Relaxed structures: Fm-3m Al(100) on I4/mcm Mo2B(001)

4 cells of Al(100) on 1 of Mo2B(001), with [01-1] along [010]; the film is strained by −1.6% and −1.6% in the plane and +2.0% along its normal. The learned potential PET-MAD placed the film on the substrate, for up to three pairs of terminations. DFT then relaxed up to 6 Å on each side of the interface, with the rest of the substrate held and the rest of the film rigid, and the same atoms of each slab alone.

The interface (Al24B10Mo20), relaxed in r2SCAN+rVV10:
54
Lattice="5.5335 0 0 0 5.5335 0 0 0 35.84" pbc="T T F"
B 2.768 2.764 6.734
B 0 5.533 6.735
Mo 1.824 0.943 7.414
Mo 4.588 1.823 7.415
Mo 0.943 3.709 7.415
Mo 3.711 4.589 7.413
B 2.768 2.766 8.581
B 0 5.533 8.58
Mo 3.714 0.945 9.754
Mo 0.946 1.821 9.754
Mo 4.587 3.715 9.754
Mo 1.819 4.586 9.754
B 2.767 2.766 10.947
B 0.001 0 10.951
Mo 1.843 0.955 12.13
Mo 4.578 1.843 12.13
Mo 0.955 3.69 12.13
Mo 3.69 4.578 12.13
B 0 0 13.217
B 2.766 2.767 13.439
Mo 3.727 0.893 14.513
Mo 0.892 1.806 14.513
Mo 4.639 3.728 14.513
Mo 1.805 4.64 14.513
B 2.765 2.767 15.521
B 5.532 0.001 15.805
Mo 1.765 1.066 16.846
Mo 4.466 1.766 16.846
Mo 1.064 3.768 16.847
Mo 3.767 4.467 16.847
Al 5.532 0.003 18.718
Al 2.763 2.767 18.809
Al 2.764 0.001 19
Al 5.529 2.77 18.999
Al 1.391 1.365 20.964
Al 4.166 1.399 20.965
Al 1.357 4.14 20.964
Al 4.132 4.175 20.965
Al 2.76 0.004 23.013
Al 5.527 0.003 23.002
Al 2.76 2.771 22.997
Al 5.527 2.77 23.013
Al 1.377 1.387 25.046
Al 4.144 1.387 25.046
Al 1.377 4.154 25.046
Al 4.144 4.154 25.046
Al 2.758 0.003 27.088
Al 5.525 0.003 27.088
Al 2.758 2.769 27.088
Al 5.525 2.769 27.088
Al 1.375 1.384 29.142
Al 4.142 1.384 29.142
Al 1.375 4.151 29.142
Al 4.142 4.151 29.142

The strained slab of Fm-3m Al(100) alone (Al24), relaxed in r2SCAN+rVV10:
24
Lattice="5.5335 0 0 0 5.5335 0 0 0 24" pbc="T T F"
Al 2.758 0.007 6.868
Al 5.524 0.009 6.868
Al 2.758 2.774 6.868
Al 5.525 2.776 6.868
Al 1.375 1.392 8.896
Al 4.141 1.392 8.896
Al 1.375 4.158 8.896
Al 4.141 4.158 8.896
Al 2.758 0.008 10.973
Al 5.525 0.009 10.973
Al 2.758 2.775 10.973
Al 5.525 2.775 10.973
Al 1.375 1.392 13.018
Al 4.142 1.392 13.018
Al 1.375 4.159 13.018
Al 4.142 4.159 13.018
Al 2.757 0.007 15.06
Al 5.523 0.007 15.06
Al 2.757 2.774 15.06
Al 5.523 2.774 15.06
Al 1.374 1.389 17.114
Al 4.141 1.389 17.114
Al 1.374 4.156 17.114
Al 4.141 4.156 17.114

The interface (Al24B10Mo20), relaxed in r2SCAN+rVV10:
54
Lattice="5.5335 0 0 0 5.5335 0 0 0 35.84" pbc="T T F"
B 2.766 2.764 6.61
Mo 1.793 0.944 7.322
Mo 4.587 1.792 7.324
Mo 0.943 3.737 7.322
Mo 3.739 4.586 7.322
B 2.767 2.766 8.393
B 5.533 0 8.512
Mo 3.699 0.959 9.636
Mo 0.96 1.835 9.636
Mo 4.573 3.7 9.635
Mo 1.832 4.572 9.634
B 0.001 0 10.782
B 2.767 2.766 10.897
Mo 1.827 0.94 12.025
Mo 4.594 1.827 12.025
Mo 0.94 3.706 12.025
Mo 3.706 4.594 12.025
B 2.768 2.765 13.139
B 5.529 0.004 13.291
Mo 3.686 0.966 14.411
Mo 0.951 1.861 14.391
Mo 4.574 3.689 14.402
Mo 1.853 4.595 14.383
B 5.518 0.014 15.459
B 2.792 2.762 15.683
Mo 1.783 0.907 16.718
Mo 0.925 3.737 16.703
Mo 4.629 1.774 16.828
Mo 3.756 4.611 16.761
B 2.742 2.747 17.506
Al 0.288 5.406 18.686
Al 3.212 0.59 18.949
Al 1.066 2.49 18.968
Al 4.022 3.342 19.137
Al 5.138 1.674 21.084
Al 2.381 4.537 21.102
Al 2.387 1.78 21.192
Al 5.2 4.492 21.202
Al 3.783 0.326 23.182
Al 1.026 0.364 23.185
Al 0.986 3.126 23.19
Al 3.762 3.095 23.177
Al 2.388 1.723 25.244
Al 5.154 1.723 25.244
Al 2.388 4.49 25.244
Al 5.154 4.49 25.244
Al 1.002 0.339 27.286
Al 3.769 0.339 27.286
Al 1.002 3.106 27.286
Al 3.769 3.106 27.286
Al 2.386 1.721 29.34
Al 5.153 1.721 29.34
Al 2.386 4.487 29.34
Al 5.153 4.487 29.34

The interface (Al24B10Mo20), relaxed in r2SCAN+rVV10:
54
Lattice="5.5335 0 0 0 5.5335 0 0 0 35.84" pbc="T T F"
Mo 3.805 0.825 6.973
Mo 0.818 1.728 6.97
Mo 4.71 3.8 6.976
Mo 1.728 4.716 6.973
B 2.761 2.766 7.654
B 5.532 5.533 8.285
Mo 1.859 0.998 9.247
Mo 4.535 1.86 9.247
Mo 0.994 3.673 9.247
Mo 3.671 4.54 9.248
B 5.533 5.533 10.309
B 2.768 2.767 10.534
Mo 3.706 0.94 11.628
Mo 0.94 1.827 11.628
Mo 4.594 3.706 11.628
Mo 1.827 4.594 11.628
B 2.767 2.767 12.743
B 0.001 0 12.851
Mo 1.843 0.944 14
Mo 4.59 1.841 14
Mo 0.945 3.692 14
Mo 3.693 4.589 14
B 0.002 0 15.162
B 2.769 2.766 15.243
Mo 3.705 0.923 16.339
Mo 0.926 1.83 16.339
Mo 4.612 3.703 16.339
Mo 1.833 4.61 16.338
B 2.769 2.766 17.287
B 0.003 5.533 17.349
Al 1.823 0.95 18.598
Al 4.587 1.819 18.598
Al 0.953 3.713 18.596
Al 3.717 4.583 18.596
Al 2.778 2.767 20.647
Al 0.009 5.529 20.645
Al 2.777 0 20.884
Al 0.013 2.761 20.884
Al 1.383 1.393 22.831
Al 4.15 1.367 22.83
Al 4.177 4.134 22.829
Al 1.41 4.16 22.829
Al 0.014 2.763 24.886
Al 2.78 2.763 24.886
Al 0.014 5.53 24.886
Al 2.78 5.53 24.886
Al 1.395 1.379 26.928
Al 4.162 1.379 26.928
Al 1.395 4.146 26.928
Al 4.162 4.146 26.928
Al 0.012 2.761 28.982
Al 2.779 2.761 28.982
Al 0.012 5.528 28.982
Al 2.779 5.528 28.982
